Relaxed surfaces of NiIr2 (Immm)

Miller indices refer to the conventional cell with roughly a = 2.7 Å, b = 7.9 Å, c = 3.7 Å. A slab's termination, or an adsorbate's site, needn't be the most stable one. Unless it was free, the lattice is the bulk crystal's, which may come from another functional.

A (031) slab (8 Ir and 4 Ni atoms), relaxed in r2SCAN:
12
Lattice="2.7029 0 0 1.3514 6.7815 0 0 0 20.7397" pbc="T T F"
Ir 2.703 1.521 7.215
Ni 1.351 3.778 7.197
Ir 2.703 6.067 7.245
Ni 2.703 0.002 9.334
Ir 1.351 2.283 9.321
Ir 2.703 4.527 9.281
Ir 1.351 0.724 11.419
Ni 2.703 3.005 11.406
Ir 1.351 5.261 11.459
Ir 2.703 1.486 13.524
Ir 1.351 3.722 13.495
Ni 2.703 6.01 13.542

A (031) slab with N added as an adsorbate (16 Ir, 1 N and 8 Ni atoms), relaxed in r2SCAN with the first 12 atoms held:
25
Lattice="5.4058 0 0 1.3514 6.7815 0 0 0 20.7397" pbc="T T F"
Ni 1.351 3.778 5.947
Ni 4.054 3.778 5.947
Ir 2.703 1.521 5.965
Ir 5.406 1.521 5.965
Ir 2.703 6.067 5.995
Ir 5.406 6.067 5.995
Ir 2.703 4.527 8.031
Ir 5.406 4.527 8.031
Ni 0 0.002 8.084
Ni 2.703 0.002 8.084
Ir 1.351 2.283 8.071
Ir 4.054 2.283 8.071
Ir 1.351 0.734 10.187
Ir 4.053 0.755 10.163
Ni 2.7 3.028 10.16
Ni 5.41 3.021 10.167
Ir 1.345 5.263 10.185
Ir 4.063 5.263 10.195
Ir 2.703 1.461 12.273
Ir 5.409 1.562 12.267
Ni 5.41 6.112 12.269
Ir 1.319 3.807 12.364
Ir 4.082 3.787 12.365
Ni 2.696 6.078 12.437
N 2.702 4.543 13.452

A (031) slab with N added as an adsorbate (16 Ir, 1 N and 8 Ni atoms), relaxed in r2SCAN with the first 12 atoms held:
25
Lattice="5.4058 0 0 1.3514 6.7815 0 0 0 20.7397" pbc="T T F"
Ni 1.351 3.778 5.947
Ni 4.054 3.778 5.947
Ir 2.703 1.521 5.965
Ir 5.406 1.521 5.965
Ir 2.703 6.067 5.995
Ir 5.406 6.067 5.995
Ir 2.703 4.527 8.031
Ir 5.406 4.527 8.031
Ni 0 0.002 8.084
Ni 2.703 0.002 8.084
Ir 1.351 2.283 8.071
Ir 4.054 2.283 8.071
Ir 1.35 0.729 10.117
Ir 4.05 0.72 10.178
Ni 2.704 2.979 10.174
Ni 5.404 2.979 10.172
Ir 1.359 5.262 10.198
Ir 4.041 5.256 10.222
Ir 1.352 3.779 12.23
Ir 4.051 3.725 12.267
Ni 5.408 5.943 12.278
Ir 2.746 1.475 12.375
Ir 5.365 1.489 12.37
Ni 2.699 5.977 12.406
N 1.348 0.705 13.419

A (031) slab with N added as an adsorbate (16 Ir, 1 N and 8 Ni atoms), relaxed in r2SCAN with the first 12 atoms held:
25
Lattice="5.4058 0 0 1.3514 6.7815 0 0 0 20.7397" pbc="T T F"
Ni 1.351 3.778 5.947
Ni 4.054 3.778 5.947
Ir 2.703 1.521 5.965
Ir 5.406 1.521 5.965
Ir 2.703 6.067 5.995
Ir 5.406 6.067 5.995
Ir 2.703 4.527 8.031
Ir 5.406 4.527 8.031
Ni 0 0.002 8.084
Ni 2.703 0.002 8.084
Ir 1.351 2.283 8.071
Ir 4.054 2.283 8.071
Ir 1.342 0.721 10.15
Ir 4.061 0.716 10.15
Ni 2.703 2.996 10.158
Ni 5.404 2.985 10.173
Ir 1.35 5.255 10.197
Ir 4.054 5.264 10.244
Ir 1.341 3.678 12.225
Ir 2.709 1.499 12.251
Ir 4.062 3.707 12.25
Ir 5.4 1.466 12.378
Ni 2.731 5.958 12.432
Ni 5.376 5.954 12.435
N 1.353 6.67 13.341

A (031) slab with O added as an adsorbate (16 Ir, 8 Ni and 1 O atoms), relaxed in r2SCAN with the first 12 atoms held:
25
Lattice="5.4058 0 0 1.3514 6.7815 0 0 0 20.7397" pbc="T T F"
Ni 1.351 3.778 5.947
Ni 4.054 3.778 5.947
Ir 2.703 1.521 5.965
Ir 5.406 1.521 5.965
Ir 2.703 6.067 5.995
Ir 5.406 6.067 5.995
Ir 2.703 4.527 8.031
Ir 5.406 4.527 8.031
Ni 0 0.002 8.084
Ni 2.703 0.002 8.084
Ir 1.351 2.283 8.071
Ir 4.054 2.283 8.071
Ni 5.408 2.997 10.149
Ir 1.356 0.718 10.155
Ir 4.048 0.722 10.153
Ni 2.701 2.969 10.185
Ir 4.054 5.254 10.192
Ir 1.352 5.264 10.253
Ir 4.049 3.683 12.224
Ir 5.411 1.498 12.257
Ir 1.354 3.702 12.252
Ir 2.697 1.512 12.369
Ni 2.673 5.964 12.373
Ni 5.429 5.963 12.371
O 4.054 6.648 13.407

A (031) slab with O added as an adsorbate (16 Ir, 8 Ni and 1 O atoms), relaxed in r2SCAN with the first 12 atoms held:
25
Lattice="5.4058 0 0 1.3514 6.7815 0 0 0 20.7397" pbc="T T F"
Ni 1.351 3.778 5.947
Ni 4.054 3.778 5.947
Ir 2.703 1.521 5.965
Ir 5.406 1.521 5.965
Ir 2.703 6.067 5.995
Ir 5.406 6.067 5.995
Ir 2.703 4.527 8.031
Ir 5.406 4.527 8.031
Ni 0 0.002 8.084
Ni 2.703 0.002 8.084
Ir 1.351 2.283 8.071
Ir 4.054 2.283 8.071
Ir 4.057 0.737 10.186
Ir 1.35 0.752 10.162
Ni 2.706 3.038 10.189
Ni 5.404 3.027 10.161
Ir 1.356 5.264 10.198
Ir 4.052 5.267 10.188
Ir 5.41 1.465 12.273
Ir 2.707 1.557 12.257
Ir 1.409 3.766 12.347
Ir 3.996 3.786 12.343
Ni 2.709 6.104 12.267
Ni 5.394 6.083 12.394
O 5.405 4.562 13.496

A (031) slab with O added as an adsorbate (16 Ir, 8 Ni and 1 O atoms), relaxed in r2SCAN with the first 12 atoms held:
25
Lattice="5.4058 0 0 1.3514 6.7815 0 0 0 20.7397" pbc="T T F"
Ni 1.351 3.778 5.947
Ni 4.054 3.778 5.947
Ir 2.703 1.521 5.965
Ir 5.406 1.521 5.965
Ir 2.703 6.067 5.995
Ir 5.406 6.067 5.995
Ir 2.703 4.527 8.031
Ir 5.406 4.527 8.031
Ni 0 0.002 8.084
Ni 2.703 0.002 8.084
Ir 1.351 2.283 8.071
Ir 4.054 2.283 8.071
Ir 1.352 0.725 10.135
Ir 4.05 0.727 10.182
Ni 2.701 2.978 10.161
Ni 5.407 2.979 10.163
Ir 4.043 5.246 10.218
Ir 1.36 5.258 10.196
Ir 4.049 3.689 12.239
Ir 1.349 3.762 12.223
Ni 5.41 5.951 12.276
Ir 2.744 1.464 12.374
Ir 5.364 1.481 12.368
Ni 2.701 5.979 12.372
O 1.348 0.682 13.547

A (031) slab (16 Ir and 8 Ni atoms), relaxed in HSE06+D4 with the first 12 atoms held:
24
Lattice="5.4058 0 0 1.3514 6.7815 0 0 0 20.7397" pbc="T T F"
Ni 1.351 3.778 5.947
Ni 4.054 3.778 5.947
Ir 2.703 1.521 5.965
Ir 5.406 1.521 5.965
Ir 2.703 6.067 5.995
Ir 5.406 6.067 5.995
Ir 2.703 4.527 8.031
Ir 5.406 4.527 8.031
Ni 0 0.002 8.084
Ni 2.703 0.002 8.084
Ir 1.351 2.283 8.071
Ir 4.054 2.283 8.071
Ir 1.355 0.695 10.109
Ir 4.058 0.695 10.109
Ni 2.7 2.988 10.077
Ni 5.402 2.988 10.077
Ir 1.353 5.247 10.167
Ir 4.056 5.247 10.167
Ir 1.347 3.661 12.135
Ir 4.05 3.661 12.135
Ir 2.705 1.441 12.186
Ir 5.408 1.441 12.186
Ni 2.703 5.954 12.233
Ni 5.406 5.954 12.233

A (031) slab with N added as an adsorbate (16 Ir, 1 N and 8 Ni atoms), relaxed in HSE06+D4 with the first 12 atoms held:
25
Lattice="5.4058 0 0 1.3514 6.7815 0 0 0 20.7397" pbc="T T F"
Ni 1.351 3.778 5.947
Ni 4.054 3.778 5.947
Ir 2.703 1.521 5.965
Ir 5.406 1.521 5.965
Ir 2.703 6.067 5.995
Ir 5.406 6.067 5.995
Ir 2.703 4.527 8.031
Ir 5.406 4.527 8.031
Ni 0 0.002 8.084
Ni 2.703 0.002 8.084
Ir 1.351 2.283 8.071
Ir 4.054 2.283 8.071
Ir 1.352 0.685 10.143
Ir 4.052 0.721 10.113
Ni 2.702 3.012 10.096
Ni 5.405 3.01 10.101
Ir 1.35 5.234 10.125
Ir 4.071 5.252 10.142
Ir 2.707 1.412 12.199
Ir 5.407 1.546 12.174
Ni 5.398 6.094 12.235
Ir 4.067 3.733 12.264
Ir 1.305 3.78 12.254
Ni 2.686 6.039 12.392
N 2.691 4.476 13.32

A (031) slab with N added as an adsorbate (16 Ir, 1 N and 8 Ni atoms), relaxed in HSE06+D4 with the first 12 atoms held:
25
Lattice="5.4058 0 0 1.3514 6.7815 0 0 0 20.7397" pbc="T T F"
Ni 1.351 3.778 5.947
Ni 4.054 3.778 5.947
Ir 2.703 1.521 5.965
Ir 5.406 1.521 5.965
Ir 2.703 6.067 5.995
Ir 5.406 6.067 5.995
Ir 2.703 4.527 8.031
Ir 5.406 4.527 8.031
Ni 0 0.002 8.084
Ni 2.703 0.002 8.084
Ir 1.351 2.283 8.071
Ir 4.054 2.283 8.071
Ir 1.352 0.683 10.09
Ir 4.057 0.669 10.087
Ni 2.702 2.984 10.083
Ni 5.404 2.957 10.112
Ir 1.355 5.239 10.156
Ir 4.055 5.244 10.213
Ir 1.343 3.619 12.124
Ir 2.711 1.46 12.166
Ir 4.072 3.634 12.152
Ir 5.404 1.429 12.274
Ni 2.731 5.921 12.401
Ni 5.382 5.906 12.394
N 1.35 6.656 13.223

A (031) slab with O added as an adsorbate (16 Ir, 8 Ni and 1 O atoms), relaxed in HSE06+D4 with the first 12 atoms held:
25
Lattice="5.4058 0 0 1.3514 6.7815 0 0 0 20.7397" pbc="T T F"
Ni 1.351 3.778 5.947
Ni 4.054 3.778 5.947
Ir 2.703 1.521 5.965
Ir 5.406 1.521 5.965
Ir 2.703 6.067 5.995
Ir 5.406 6.067 5.995
Ir 2.703 4.527 8.031
Ir 5.406 4.527 8.031
Ni 0 0.002 8.084
Ni 2.703 0.002 8.084
Ir 1.351 2.283 8.071
Ir 4.054 2.283 8.071
Ir 1.351 0.673 10.097
Ir 4.056 0.683 10.1
Ni 2.703 2.946 10.123
Ni 5.407 2.986 10.085
Ir 4.058 5.243 10.146
Ir 1.352 5.249 10.23
Ir 4.044 3.632 12.126
Ir 5.409 1.469 12.18
Ir 1.363 3.627 12.155
Ir 2.698 1.471 12.274
Ni 5.418 5.934 12.35
Ni 2.688 5.928 12.36
O 4.054 6.634 13.319
